Relaxed crystal structures

HoBi2O4I (P4/mmm), relaxed in PBE:
{"group": "P4/mmm", "cell": {"a": 3.934, "c": 9.748}, "sites": [["Ho", "1a", 0, 0, 0], ["Bi", "2h", 0.5, 0.5, 0.2542], ["O", "4i", 0, 0.5, 0.1403], ["I", "1b", 0, 0, 0.5]]}

PbNdO2I (Cmcm), relaxed in PBE:
{"group": "Cmcm", "cell": {"a": 5.899, "b": 13.701, "c": 5.901}, "sites": [["Pb", "4c", 0, 0.0848, 0.25], ["Nd", "4c", 0, 0.4201, 0.25], ["I", "4c", 0, 0.7509, 0.25], ["O", "8e", 0.2602, 0, 0]]}
